Relaxed structures from a DFT study of an adlayer of Cp on Si-terminated TaSi2(10-12)

They can include metastable forms and reference structures, such as a clean host or a free molecule. Learned potentials proposed many of the starting structures, and made any amorphous part.

A slab (C5H5Si80Ta36), relaxed in rev-vdW-DF2 with the first 60 atoms held:
126
Lattice="14.3049 0 0 -1.4219 14.2341 0 0 0 25" pbc="T T F"
Si 10.787 1.638 6
Si 6.519 2.264 6.038
Si -0.297 5.197 6
Si 9.74 5.822 6.038
Si 2.923 8.755 6
Si 12.961 9.381 6.038
Si 6.144 12.314 6
Si 1.877 12.939 6.038
Si 13.721 0.529 6.488
Si 2.636 4.087 6.488
Si 5.857 7.646 6.488
Si 9.078 11.204 6.488
Ta 8.317 0.564 6.88
Si 4.068 1.101 6.86
Ta 11.538 4.123 6.88
Si 7.289 4.66 6.86
Ta 0.454 7.681 6.88
Si 10.509 8.218 6.86
Ta 3.675 11.24 6.88
Si -0.575 11.777 6.86
Ta 0.257 3.004 7.31
Ta 3.478 6.563 7.31
Ta 6.698 10.121 7.31
Ta 9.919 13.68 7.31
Ta 1.67 0.107 7.74
Ta 4.891 3.665 7.74
Ta 8.112 7.224 7.74
Ta 11.332 10.782 7.74
Si 9.069 3.049 7.759
Si 12.289 6.607 7.759
Si 1.205 10.166 7.759
Si 4.426 13.724 7.759
Si 12.182 1.921 8.132
Si 1.098 5.48 8.132
Si 4.319 9.038 8.132
Si 7.539 12.597 8.132
Si 6.761 2.045 8.581
Si 2.493 2.671 8.62
Si 9.981 5.604 8.581
Si 5.714 6.229 8.62
Si 13.202 9.162 8.581
Si 8.935 9.788 8.62
Si 2.118 12.721 8.581
Si 12.156 13.346 8.62
Si 9.695 0.936 9.069
Si 12.915 4.494 9.069
Si 1.831 8.053 9.069
Si 5.052 11.611 9.069
Si 0.042 1.508 9.442
Si 3.263 5.067 9.442
Si 6.483 8.625 9.442
Si 9.704 12.184 9.442
Ta 4.291 0.971 9.461
Ta 7.512 4.53 9.461
Ta 10.733 8.088 9.461
Ta -0.351 11.647 9.461
Ta 10.536 3.411 9.891
Ta -0.548 6.97 9.891
Ta 2.672 10.528 9.891
Ta 5.893 14.087 9.891
Ta 11.949 0.517 10.3
Si 5.04 3.451 10.309
Ta 0.863 4.075 10.299
Si 8.269 7 10.311
Ta 4.088 7.649 10.316
Si 11.479 10.56 10.309
Ta 7.307 11.194 10.303
Si 0.397 14.122 10.309
Si 8.181 2.326 10.695
Si 11.4 5.888 10.697
Si 0.312 9.447 10.7
Si 3.538 13.005 10.708
Si 2.696 2.455 11.246
Si 12.777 3.083 11.174
Si 5.936 6.006 11.231
Si 1.695 6.641 11.178
Si 4.936 10.259 11.187
Si 8.133 13.761 11.171
Si 9.141 9.572 11.252
Si 12.358 13.14 11.254
Si 5.656 1.379 11.675
Si 8.872 4.917 11.706
Si 12.089 8.482 11.713
Si 1.013 12.047 11.704
Ta 0.281 1.408 12.024
Ta 3.497 4.95 12.023
Ta 6.727 8.52 12.012
Ta 9.94 12.084 12.025
Si 10.404 1.928 12.209
Si 13.625 5.481 12.203
Si 2.549 9.016 12.242
Si 5.751 12.604 12.213
Ta 3.313 0.244 12.377
Ta 6.544 3.789 12.382
Ta 9.764 7.346 12.385
Ta 12.968 10.917 12.375
Ta 7.907 0.922 12.841
Ta 11.131 4.475 12.837
Ta 0.049 8.022 12.838
Si 12.208 0.266 12.941
Si 1.135 3.799 12.945
Si 4.392 7.256 12.923
Si 7.571 10.937 12.941
Ta 3.265 11.604 12.905
Si 4.146 2.659 13.227
Si 7.373 6.221 13.236
Si 10.578 9.782 13.239
Si -0.487 13.338 13.234
Si 0.947 10.428 13.538
Si 12.752 2.642 13.576
Si 8.866 3.319 13.617
Si 1.626 6.155 13.577
Si 12.087 6.869 13.615
Si 4.826 9.508 13.553
Si 8.122 13.331 13.57
Si 4.197 14.077 13.573
H 5.035 12.168 15.242
C 4.374 11.301 15.255
C 4.889 9.903 15.459
C 3.02 11.311 15.644
H 5.911 9.767 15.833
H 2.41 12.206 15.753
C 3.773 9.187 16.091
C 2.681 10.005 16.167
H 3.807 8.134 16.369
H 1.695 9.721 16.53

A slab (C5H5Si80Ta36), relaxed in rev-vdW-DF2 with the first 60 atoms held:
126
Lattice="14.3049 0 0 -1.4219 14.2341 0 0 0 25" pbc="T T F"
Si 10.787 1.638 6
Si 6.519 2.264 6.038
Si -0.297 5.197 6
Si 9.74 5.822 6.038
Si 2.923 8.755 6
Si 12.961 9.381 6.038
Si 6.144 12.314 6
Si 1.877 12.939 6.038
Si 13.721 0.529 6.488
Si 2.636 4.087 6.488
Si 5.857 7.646 6.488
Si 9.078 11.204 6.488
Ta 8.317 0.564 6.88
Si 4.068 1.101 6.86
Ta 11.538 4.123 6.88
Si 7.289 4.66 6.86
Ta 0.454 7.681 6.88
Si 10.509 8.218 6.86
Ta 3.675 11.24 6.88
Si -0.575 11.777 6.86
Ta 0.257 3.004 7.31
Ta 3.478 6.563 7.31
Ta 6.698 10.121 7.31
Ta 9.919 13.68 7.31
Ta 1.67 0.107 7.74
Ta 4.891 3.665 7.74
Ta 8.112 7.224 7.74
Ta 11.332 10.782 7.74
Si 9.069 3.049 7.759
Si 12.289 6.607 7.759
Si 1.205 10.166 7.759
Si 4.426 13.724 7.759
Si 12.182 1.921 8.132
Si 1.098 5.48 8.132
Si 4.319 9.038 8.132
Si 7.539 12.597 8.132
Si 6.761 2.045 8.581
Si 2.493 2.671 8.62
Si 9.981 5.604 8.581
Si 5.714 6.229 8.62
Si 13.202 9.162 8.581
Si 8.935 9.788 8.62
Si 2.118 12.721 8.581
Si 12.156 13.346 8.62
Si 9.695 0.936 9.069
Si 12.915 4.494 9.069
Si 1.831 8.053 9.069
Si 5.052 11.611 9.069
Si 0.042 1.508 9.442
Si 3.263 5.067 9.442
Si 6.483 8.625 9.442
Si 9.704 12.184 9.442
Ta 4.291 0.971 9.461
Ta 7.512 4.53 9.461
Ta 10.733 8.088 9.461
Ta -0.351 11.647 9.461
Ta 10.536 3.411 9.891
Ta -0.548 6.97 9.891
Ta 2.672 10.528 9.891
Ta 5.893 14.087 9.891
Ta 11.952 0.516 10.306
Si 5.042 3.442 10.309
Ta 0.866 4.073 10.304
Si 8.273 7.007 10.312
Ta 4.086 7.633 10.298
Si 11.487 10.571 10.308
Ta 7.307 11.193 10.299
Si 0.405 14.12 10.311
Si 8.177 2.329 10.693
Si 11.409 5.861 10.726
Si 0.326 9.451 10.69
Si 3.534 13.008 10.696
Si 12.774 3.107 11.189
Si 5.918 6.019 11.242
Si 1.693 6.636 11.171
Si 4.914 10.199 11.171
Si 12.375 13.133 11.236
Si 8.137 13.757 11.178
Si 2.703 2.462 11.258
Si 9.141 9.576 11.255
Si 5.645 1.365 11.715
Si 8.9 4.926 11.718
Si 12.103 8.524 11.673
Si 1.004 12.041 11.713
Ta 0.292 1.408 12.011
Ta 3.508 4.973 12.026
Ta 6.724 8.527 12.024
Ta 9.95 12.082 12.018
Si 10.415 1.907 12.199
Si 13.607 5.502 12.225
Si 2.546 9.044 12.211
Si 5.761 12.594 12.201
Ta 3.321 0.235 12.384
Ta 6.545 3.794 12.369
Ta 9.776 7.36 12.38
Ta 12.982 10.917 12.388
Ta 7.909 0.897 12.829
Ta 0.059 8.058 12.808
Ta 3.27 11.595 12.835
Si 1.117 3.844 12.945
Si 4.354 7.386 12.939
Si 7.583 10.922 12.944
Si 12.253 0.183 12.954
Ta 11.154 4.478 12.951
Si 4.146 2.671 13.24
Si 7.364 6.236 13.214
Si 10.591 9.782 13.239
Si -0.508 13.354 13.239
Si 12.733 2.508 13.543
Si 8.83 3.263 13.536
Si 1.703 6.237 13.573
Si 4.89 9.764 13.573
Si 1.01 10.432 13.615
Si 8.084 13.282 13.576
Si 4.223 13.984 13.613
Si 12.077 6.933 13.655
H 13.049 4.776 15.416
C 12.099 5.306 15.426
C 10.822 4.729 15.605
C 11.982 6.763 15.66
H 10.653 3.668 15.771
C 9.909 5.786 15.968
C 10.591 6.978 16.036
H 8.842 5.65 16.142
H 12.805 7.32 16.111
H 10.157 7.953 16.247

A slab (C5H5Si80Ta36), relaxed in rev-vdW-DF2 with the first 60 atoms held:
126
Lattice="14.3049 0 0 -1.4219 14.2341 0 0 0 25" pbc="T T F"
Si 10.787 1.638 6
Si 6.519 2.264 6.038
Si -0.297 5.197 6
Si 9.74 5.822 6.038
Si 2.923 8.755 6
Si 12.961 9.381 6.038
Si 6.144 12.314 6
Si 1.877 12.939 6.038
Si 13.721 0.529 6.488
Si 2.636 4.087 6.488
Si 5.857 7.646 6.488
Si 9.078 11.204 6.488
Ta 8.317 0.564 6.88
Si 4.068 1.101 6.86
Ta 11.538 4.123 6.88
Si 7.289 4.66 6.86
Ta 0.454 7.681 6.88
Si 10.509 8.218 6.86
Ta 3.675 11.24 6.88
Si -0.575 11.777 6.86
Ta 0.257 3.004 7.31
Ta 3.478 6.563 7.31
Ta 6.698 10.121 7.31
Ta 9.919 13.68 7.31
Ta 1.67 0.107 7.74
Ta 4.891 3.665 7.74
Ta 8.112 7.224 7.74
Ta 11.332 10.782 7.74
Si 9.069 3.049 7.759
Si 12.289 6.607 7.759
Si 1.205 10.166 7.759
Si 4.426 13.724 7.759
Si 12.182 1.921 8.132
Si 1.098 5.48 8.132
Si 4.319 9.038 8.132
Si 7.539 12.597 8.132
Si 6.761 2.045 8.581
Si 2.493 2.671 8.62
Si 9.981 5.604 8.581
Si 5.714 6.229 8.62
Si 13.202 9.162 8.581
Si 8.935 9.788 8.62
Si 2.118 12.721 8.581
Si 12.156 13.346 8.62
Si 9.695 0.936 9.069
Si 12.915 4.494 9.069
Si 1.831 8.053 9.069
Si 5.052 11.611 9.069
Si 0.042 1.508 9.442
Si 3.263 5.067 9.442
Si 6.483 8.625 9.442
Si 9.704 12.184 9.442
Ta 4.291 0.971 9.461
Ta 7.512 4.53 9.461
Ta 10.733 8.088 9.461
Ta -0.351 11.647 9.461
Ta 10.536 3.411 9.891
Ta -0.548 6.97 9.891
Ta 2.672 10.528 9.891
Ta 5.893 14.087 9.891
Ta 11.953 0.523 10.307
Si 5.041 3.442 10.317
Ta 0.862 4.074 10.306
Si 8.258 7.01 10.307
Ta 4.085 7.631 10.301
Si 11.481 10.566 10.309
Ta 7.304 11.19 10.296
Si 0.402 14.118 10.314
Si 8.177 2.323 10.698
Si 11.395 5.904 10.689
Si 0.317 9.443 10.695
Si 3.535 13.005 10.698
Si 12.79 3.129 11.195
Si 1.691 6.639 11.17
Si 9.138 9.571 11.243
Si 4.911 10.199 11.174
Si 12.375 13.121 11.234
Si 8.136 13.752 11.179
Si 2.697 2.454 11.259
Si 5.92 6.019 11.254
Si 5.648 1.366 11.714
Si 8.856 4.942 11.71
Si 12.092 8.492 11.68
Si 1.007 12.033 11.708
Ta 0.28 1.4 12.021
Ta 3.499 4.963 12.026
Ta 6.719 8.524 12.023
Ta 9.938 12.064 12.02
Si 10.428 1.895 12.217
Si 13.603 5.483 12.203
Si 2.537 9.044 12.206
Si 5.762 12.589 12.204
Ta 3.32 0.228 12.387
Ta 6.528 3.805 12.403
Ta 9.753 7.357 12.375
Ta 12.984 10.903 12.382
Ta 7.915 0.893 12.828
Ta 0.038 8.031 12.837
Ta 3.265 11.586 12.836
Si 12.249 0.142 12.916
Si 1.115 3.826 12.95
Ta 11.116 4.479 12.866
Si 4.337 7.382 12.943
Si 7.582 10.904 12.943
Si 4.143 2.663 13.241
Si 7.351 6.239 13.247
Si 10.583 9.773 13.229
Si -0.492 13.334 13.238
Si 8.833 3.263 13.536
Si 12.674 2.394 13.593
Si 1.681 6.213 13.572
Si 12.056 6.941 13.579
Si 4.883 9.754 13.577
Si 0.999 10.432 13.617
Si 8.057 13.251 13.576
Si 4.222 13.981 13.608
C 11.628 4.126 15.067
C 10.146 3.874 15.195
C 12.335 2.81 15.434
H 9.542 4.698 15.591
H 12.002 5.019 15.577
C 10.045 2.537 15.855
C 11.257 1.946 15.968
H 13.245 2.901 16.045
H 9.098 2.095 16.168
H 11.426 0.943 16.36

A slab (C5H5Si80Ta36), relaxed in rev-vdW-DF2 with the first 60 atoms held:
126
Lattice="14.3049 0 0 -1.4219 14.2341 0 0 0 25" pbc="T T F"
Si 10.787 1.638 6
Si 6.519 2.264 6.038
Si -0.297 5.197 6
Si 9.74 5.822 6.038
Si 2.923 8.755 6
Si 12.961 9.381 6.038
Si 6.144 12.314 6
Si 1.877 12.939 6.038
Si 13.721 0.529 6.488
Si 2.636 4.087 6.488
Si 5.857 7.646 6.488
Si 9.078 11.204 6.488
Ta 8.317 0.564 6.88
Si 4.068 1.101 6.86
Ta 11.538 4.123 6.88
Si 7.289 4.66 6.86
Ta 0.454 7.681 6.88
Si 10.509 8.218 6.86
Ta 3.675 11.24 6.88
Si -0.575 11.777 6.86
Ta 0.257 3.004 7.31
Ta 3.478 6.563 7.31
Ta 6.698 10.121 7.31
Ta 9.919 13.68 7.31
Ta 1.67 0.107 7.74
Ta 4.891 3.665 7.74
Ta 8.112 7.224 7.74
Ta 11.332 10.782 7.74
Si 9.069 3.049 7.759
Si 12.289 6.607 7.759
Si 1.205 10.166 7.759
Si 4.426 13.724 7.759
Si 12.182 1.921 8.132
Si 1.098 5.48 8.132
Si 4.319 9.038 8.132
Si 7.539 12.597 8.132
Si 6.761 2.045 8.581
Si 2.493 2.671 8.62
Si 9.981 5.604 8.581
Si 5.714 6.229 8.62
Si 13.202 9.162 8.581
Si 8.935 9.788 8.62
Si 2.118 12.721 8.581
Si 12.156 13.346 8.62
Si 9.695 0.936 9.069
Si 12.915 4.494 9.069
Si 1.831 8.053 9.069
Si 5.052 11.611 9.069
Si 0.042 1.508 9.442
Si 3.263 5.067 9.442
Si 6.483 8.625 9.442
Si 9.704 12.184 9.442
Ta 4.291 0.971 9.461
Ta 7.512 4.53 9.461
Ta 10.733 8.088 9.461
Ta -0.351 11.647 9.461
Ta 10.536 3.411 9.891
Ta -0.548 6.97 9.891
Ta 2.672 10.528 9.891
Ta 5.893 14.087 9.891
Ta 11.952 0.532 10.316
Si 5.038 3.442 10.309
Ta 0.865 4.077 10.302
Si 8.261 7.005 10.309
Ta 4.085 7.635 10.3
Si 11.482 10.568 10.309
Ta 7.305 11.192 10.299
Si 0.406 14.116 10.311
Si 8.176 2.33 10.7
Si 11.402 5.888 10.708
Si 0.318 9.443 10.695
Si 3.536 13.005 10.697
Si 12.8 3.141 11.186
Si 1.692 6.644 11.171
Si 9.137 9.572 11.246
Si 4.913 10.2 11.174
Si 12.377 13.123 11.23
Si 8.136 13.758 11.179
Si 2.7 2.455 11.252
Si 5.917 6.023 11.254
Si 5.648 1.365 11.713
Si 8.877 4.93 11.704
Si 12.098 8.495 11.675
Si 1.009 12.033 11.706
Ta 0.286 1.402 12.011
Ta 3.498 4.966 12.025
Ta 6.722 8.525 12.024
Ta 9.939 12.067 12.023
Si 10.413 1.899 12.242
Si 13.615 5.486 12.213
Si 2.541 9.045 12.209
Si 5.761 12.598 12.203
Ta 3.322 0.229 12.385
Ta 6.526 3.8 12.376
Ta 9.755 7.36 12.377
Ta 12.985 10.906 12.382
Ta 7.913 0.904 12.838
Ta 0.044 8.039 12.841
Ta 3.267 11.592 12.837
Si 12.257 0.138 12.922
Si 1.13 3.819 12.941
Ta 11.129 4.486 12.905
Si 4.344 7.383 12.941
Si 7.577 10.915 12.945
Si 4.137 2.665 13.239
Si 7.377 6.221 13.234
Si 10.587 9.776 13.227
Si -0.49 13.338 13.236
Si 8.811 3.31 13.539
Si 12.692 2.39 13.551
Si 1.68 6.213 13.57
Si 12.06 6.958 13.573
Si 4.888 9.759 13.576
Si 1.002 10.435 13.617
Si 8.067 13.271 13.577
Si 4.223 13.986 13.615
H 12.894 5.049 15.245
C 12.238 4.179 15.255
C 12.762 2.784 15.456
C 10.885 4.18 15.647
H 13.785 2.653 15.827
H 10.27 5.072 15.759
C 11.651 2.06 16.089
C 10.554 2.871 16.167
H 11.692 1.006 16.363
H 9.57 2.579 16.529

A slab (C10H10Si80Ta36), relaxed in rev-vdW-DF2 with the first 60 atoms held:
136
Lattice="14.3049 0 0 -1.4219 14.2341 0 0 0 25" pbc="T T F"
Si 10.787 1.638 6
Si 6.519 2.264 6.038
Si -0.297 5.197 6
Si 9.74 5.822 6.038
Si 2.923 8.755 6
Si 12.961 9.381 6.038
Si 6.144 12.314 6
Si 1.877 12.939 6.038
Si 13.721 0.529 6.488
Si 2.636 4.087 6.488
Si 5.857 7.646 6.488
Si 9.078 11.204 6.488
Ta 8.317 0.564 6.88
Si 4.068 1.101 6.86
Ta 11.538 4.123 6.88
Si 7.289 4.66 6.86
Ta 0.454 7.681 6.88
Si 10.509 8.218 6.86
Ta 3.675 11.24 6.88
Si -0.575 11.777 6.86
Ta 0.257 3.004 7.31
Ta 3.478 6.563 7.31
Ta 6.698 10.121 7.31
Ta 9.919 13.68 7.31
Ta 1.67 0.107 7.74
Ta 4.891 3.665 7.74
Ta 8.112 7.224 7.74
Ta 11.332 10.782 7.74
Si 9.069 3.049 7.759
Si 12.289 6.607 7.759
Si 1.205 10.166 7.759
Si 4.426 13.724 7.759
Si 12.182 1.921 8.132
Si 1.098 5.48 8.132
Si 4.319 9.038 8.132
Si 7.539 12.597 8.132
Si 6.761 2.045 8.581
Si 2.493 2.671 8.62
Si 9.981 5.604 8.581
Si 5.714 6.229 8.62
Si 13.202 9.162 8.581
Si 8.935 9.788 8.62
Si 2.118 12.721 8.581
Si 12.156 13.346 8.62
Si 9.695 0.936 9.069
Si 12.915 4.494 9.069
Si 1.831 8.053 9.069
Si 5.052 11.611 9.069
Si 0.042 1.508 9.442
Si 3.263 5.067 9.442
Si 6.483 8.625 9.442
Si 9.704 12.184 9.442
Ta 4.291 0.971 9.461
Ta 7.512 4.53 9.461
Ta 10.733 8.088 9.461
Ta -0.351 11.647 9.461
Ta 10.536 3.411 9.891
Ta -0.548 6.97 9.891
Ta 2.672 10.528 9.891
Ta 5.893 14.087 9.891
Ta 11.947 0.519 10.301
Si 5.043 3.444 10.307
Ta 0.866 4.093 10.316
Si 8.253 7.008 10.305
Ta 4.083 7.636 10.301
Si 11.484 10.56 10.307
Ta 7.308 11.209 10.316
Si 0.389 14.125 10.305
Si 8.18 2.332 10.708
Si 11.398 5.888 10.699
Si 0.316 9.449 10.708
Si 3.534 13.005 10.699
Si 2.714 2.456 11.225
Si 12.778 3.084 11.176
Si 5.919 6.012 11.241
Si 1.714 6.699 11.186
Si 9.155 9.573 11.226
Si 4.915 10.201 11.175
Si 12.36 13.129 11.241
Si 8.156 13.816 11.185
Si 5.659 1.369 11.702
Si 8.875 4.942 11.68
Si 12.1 8.486 11.702
Si 1.012 12.059 11.68
Ta 0.271 1.389 12.026
Ta 3.504 4.959 12.011
Ta 6.713 8.506 12.025
Ta 9.945 12.076 12.011
Si 10.393 1.925 12.205
Si 13.631 5.46 12.238
Si 2.53 9.042 12.203
Si 5.769 12.577 12.239
Ta 3.306 0.243 12.371
Ta 6.535 3.801 12.377
Ta 9.748 7.36 12.371
Ta 12.976 10.919 12.377
Ta 11.131 4.47 12.845
Ta 3.268 11.587 12.845
Si 12.222 0.234 12.943
Ta 7.907 0.929 12.907
Si 1.17 3.693 12.923
Si 4.36 7.35 12.943
Ta 0.045 8.047 12.907
Si 7.611 10.812 12.922
Si 4.153 2.659 13.235
Si 7.348 6.217 13.233
Si 10.595 9.776 13.235
Si -0.515 13.334 13.232
Si 1.596 5.944 13.55
Si 12.03 6.872 13.54
Si 8.041 13.063 13.55
Si 4.166 13.988 13.539
Si 12.712 2.601 13.571
Si 8.839 3.394 13.57
Si 4.849 9.717 13.571
Si 0.976 10.512 13.569
H 9.702 1.479 15.231
C 1.184 7.737 15.249
H 1.86 8.591 15.218
C 9.033 0.619 15.253
C 1.674 6.332 15.458
C 8.112 13.451 15.458
C 7.679 0.643 15.639
C -0.169 7.774 15.639
H 7.078 1.545 15.746
H -0.763 8.68 15.742
H 2.695 6.176 15.826
H 9.133 13.303 15.829
C 0.546 5.638 16.095
C 6.988 12.746 16.09
C -0.53 6.477 16.169
C 5.905 13.575 16.164
H 0.559 4.585 16.373
H 7.009 11.692 16.364
H 12.783 6.211 16.531
H 4.914 13.3 16.522

A slab (C10H10Si80Ta36), relaxed in rev-vdW-DF2 with the first 60 atoms held:
136
Lattice="14.3049 0 0 -1.4219 14.2341 0 0 0 25" pbc="T T F"
Si 10.787 1.638 6
Si 6.519 2.264 6.038
Si -0.297 5.197 6
Si 9.74 5.822 6.038
Si 2.923 8.755 6
Si 12.961 9.381 6.038
Si 6.144 12.314 6
Si 1.877 12.939 6.038
Si 13.721 0.529 6.488
Si 2.636 4.087 6.488
Si 5.857 7.646 6.488
Si 9.078 11.204 6.488
Ta 8.317 0.564 6.88
Si 4.068 1.101 6.86
Ta 11.538 4.123 6.88
Si 7.289 4.66 6.86
Ta 0.454 7.681 6.88
Si 10.509 8.218 6.86
Ta 3.675 11.24 6.88
Si -0.575 11.777 6.86
Ta 0.257 3.004 7.31
Ta 3.478 6.563 7.31
Ta 6.698 10.121 7.31
Ta 9.919 13.68 7.31
Ta 1.67 0.107 7.74
Ta 4.891 3.665 7.74
Ta 8.112 7.224 7.74
Ta 11.332 10.782 7.74
Si 9.069 3.049 7.759
Si 12.289 6.607 7.759
Si 1.205 10.166 7.759
Si 4.426 13.724 7.759
Si 12.182 1.921 8.132
Si 1.098 5.48 8.132
Si 4.319 9.038 8.132
Si 7.539 12.597 8.132
Si 6.761 2.045 8.581
Si 2.493 2.671 8.62
Si 9.981 5.604 8.581
Si 5.714 6.229 8.62
Si 13.202 9.162 8.581
Si 8.935 9.788 8.62
Si 2.118 12.721 8.581
Si 12.156 13.346 8.62
Si 9.695 0.936 9.069
Si 12.915 4.494 9.069
Si 1.831 8.053 9.069
Si 5.052 11.611 9.069
Si 0.042 1.508 9.442
Si 3.263 5.067 9.442
Si 6.483 8.625 9.442
Si 9.704 12.184 9.442
Ta 4.291 0.971 9.461
Ta 7.512 4.53 9.461
Ta 10.733 8.088 9.461
Ta -0.351 11.647 9.461
Ta 10.536 3.411 9.891
Ta -0.548 6.97 9.891
Ta 2.672 10.528 9.891
Ta 5.893 14.087 9.891
Ta 11.95 0.534 10.316
Si 5.032 3.45 10.305
Ta 0.863 4.078 10.301
Si 8.264 7.002 10.307
Ta 4.087 7.651 10.316
Si 11.474 10.567 10.305
Ta 7.304 11.195 10.301
Si 0.401 14.119 10.307
Si 8.177 2.329 10.699
Si 11.401 5.89 10.708
Si 0.314 9.446 10.699
Si 3.537 13.007 10.708
Si 2.699 2.453 11.24
Si 12.799 3.141 11.185
Si 5.935 6.015 11.225
Si 1.694 6.643 11.176
Si 9.14 9.57 11.24
Si 4.936 10.258 11.185
Si 12.377 13.132 11.225
Si 8.136 13.76 11.176
Si 5.655 1.383 11.68
Si 8.88 4.927 11.702
Si 12.096 8.5 11.68
Si 1.017 12.044 11.702
Ta 0.284 1.401 12.011
Ta 3.492 4.948 12.025
Ta 6.726 8.518 12.011
Ta 9.934 12.065 12.025
Si 10.411 1.902 12.239
Si 13.615 5.484 12.203
Si 2.547 9.019 12.239
Si 5.751 12.601 12.203
Ta 3.314 0.243 12.377
Ta 6.528 3.801 12.371
Ta 9.756 7.36 12.377
Ta 12.969 10.918 12.371
Ta 7.91 0.912 12.845
Ta 0.047 8.029 12.845
Si 12.254 0.137 12.923
Si 1.14 3.792 12.943
Ta 11.13 4.487 12.908
Si 4.39 7.254 12.923
Si 7.582 10.909 12.943
Ta 3.266 11.604 12.908
Si 4.127 2.659 13.233
Si 7.374 6.218 13.235
Si 10.569 9.776 13.233
Si -0.489 13.335 13.235
Si 12.685 2.388 13.549
Si 8.81 3.313 13.542
Si 4.822 9.505 13.549
Si 0.946 10.431 13.541
Si 1.629 6.159 13.571
Si 12.06 6.953 13.569
Si 8.07 13.276 13.571
Si 4.197 14.07 13.569
H 12.947 5.036 15.219
H 5.085 12.152 15.219
C 12.276 4.178 15.251
C 4.413 11.295 15.252
C 12.773 2.776 15.457
C 4.908 9.892 15.458
C 10.924 4.208 15.643
C 3.06 11.326 15.642
H 10.325 5.111 15.748
H 2.462 12.229 15.747
H 13.797 2.623 15.819
H 5.931 9.737 15.82
C 11.651 2.076 16.096
C 3.784 9.193 16.095
C 10.57 2.909 16.171
C 2.704 10.027 16.17
H 11.67 1.022 16.372
H 3.802 8.139 16.371
H 9.579 2.637 16.532
H 1.713 9.756 16.531

A slab (C10H10Si80Ta36), relaxed in rev-vdW-DF2 with the first 60 atoms held:
136
Lattice="14.3049 0 0 -1.4219 14.2341 0 0 0 25" pbc="T T F"
Si 10.787 1.638 6
Si 6.519 2.264 6.038
Si -0.297 5.197 6
Si 9.74 5.822 6.038
Si 2.923 8.755 6
Si 12.961 9.381 6.038
Si 6.144 12.314 6
Si 1.877 12.939 6.038
Si 13.721 0.529 6.488
Si 2.636 4.087 6.488
Si 5.857 7.646 6.488
Si 9.078 11.204 6.488
Ta 8.317 0.564 6.88
Si 4.068 1.101 6.86
Ta 11.538 4.123 6.88
Si 7.289 4.66 6.86
Ta 0.454 7.681 6.88
Si 10.509 8.218 6.86
Ta 3.675 11.24 6.88
Si -0.575 11.777 6.86
Ta 0.257 3.004 7.31
Ta 3.478 6.563 7.31
Ta 6.698 10.121 7.31
Ta 9.919 13.68 7.31
Ta 1.67 0.107 7.74
Ta 4.891 3.665 7.74
Ta 8.112 7.224 7.74
Ta 11.332 10.782 7.74
Si 9.069 3.049 7.759
Si 12.289 6.607 7.759
Si 1.205 10.166 7.759
Si 4.426 13.724 7.759
Si 12.182 1.921 8.132
Si 1.098 5.48 8.132
Si 4.319 9.038 8.132
Si 7.539 12.597 8.132
Si 6.761 2.045 8.581
Si 2.493 2.671 8.62
Si 9.981 5.604 8.581
Si 5.714 6.229 8.62
Si 13.202 9.162 8.581
Si 8.935 9.788 8.62
Si 2.118 12.721 8.581
Si 12.156 13.346 8.62
Si 9.695 0.936 9.069
Si 12.915 4.494 9.069
Si 1.831 8.053 9.069
Si 5.052 11.611 9.069
Si 0.042 1.508 9.442
Si 3.263 5.067 9.442
Si 6.483 8.625 9.442
Si 9.704 12.184 9.442
Ta 4.291 0.971 9.461
Ta 7.512 4.53 9.461
Ta 10.733 8.088 9.461
Ta -0.351 11.647 9.461
Ta 10.536 3.411 9.891
Ta -0.548 6.97 9.891
Ta 2.672 10.528 9.891
Ta 5.893 14.087 9.891
Ta 11.95 0.534 10.316
Si 5.032 3.45 10.305
Ta 0.862 4.078 10.301
Si 8.264 7.002 10.307
Ta 4.087 7.651 10.316
Si 11.474 10.567 10.305
Ta 7.304 11.195 10.301
Si 0.401 14.119 10.307
Si 8.177 2.329 10.699
Si 11.401 5.89 10.708
Si 0.314 9.446 10.699
Si 3.537 13.007 10.708
Si 2.698 2.453 11.241
Si 12.799 3.14 11.184
Si 5.935 6.015 11.226
Si 1.694 6.642 11.175
Si 9.14 9.57 11.241
Si 4.935 10.257 11.184
Si 12.376 13.132 11.226
Si 8.136 13.759 11.175
Si 5.654 1.383 11.681
Si 8.879 4.928 11.702
Si 12.096 8.5 11.681
Si 1.016 12.045 11.702
Ta 0.284 1.4 12.011
Ta 3.492 4.948 12.026
Ta 6.725 8.517 12.011
Ta 9.933 12.065 12.026
Si 10.412 1.901 12.239
Si 13.614 5.483 12.205
Si 2.548 9.018 12.238
Si 5.751 12.6 12.205
Ta 3.314 0.243 12.377
Ta 6.527 3.801 12.371
Ta 9.755 7.36 12.378
Ta 12.968 10.918 12.371
Ta 7.91 0.911 12.845
Ta 0.046 8.028 12.845
Si 12.253 0.138 12.922
Si 1.138 3.792 12.943
Ta 11.128 4.486 12.907
Si 4.389 7.254 12.922
Si 7.579 10.909 12.943
Ta 3.265 11.603 12.906
Si 4.127 2.659 13.233
Si 7.374 6.218 13.235
Si 10.569 9.776 13.233
Si -0.489 13.335 13.235
Si 12.687 2.39 13.549
Si 8.809 3.312 13.539
Si 4.821 9.505 13.549
Si 0.946 10.429 13.539
Si 1.629 6.16 13.571
Si 12.059 6.952 13.57
Si 8.07 13.277 13.571
Si 4.196 14.069 13.57
H 12.904 5.043 15.24
H 5.052 12.154 15.234
C 12.243 4.177 15.255
C 4.386 11.291 15.254
C 12.758 2.779 15.457
C 4.893 9.891 15.457
C 10.889 4.187 15.642
C 3.032 11.31 15.64
H 2.428 12.209 15.749
H 13.78 2.64 15.828
H 10.28 5.082 15.752
H 5.915 9.746 15.828
C 11.641 2.061 16.087
C 3.772 9.181 16.088
C 10.549 2.88 16.163
C 2.685 10.006 16.163
H 11.673 1.007 16.358
H 3.798 8.126 16.361
H 9.561 2.593 16.519
H 1.696 9.725 16.521
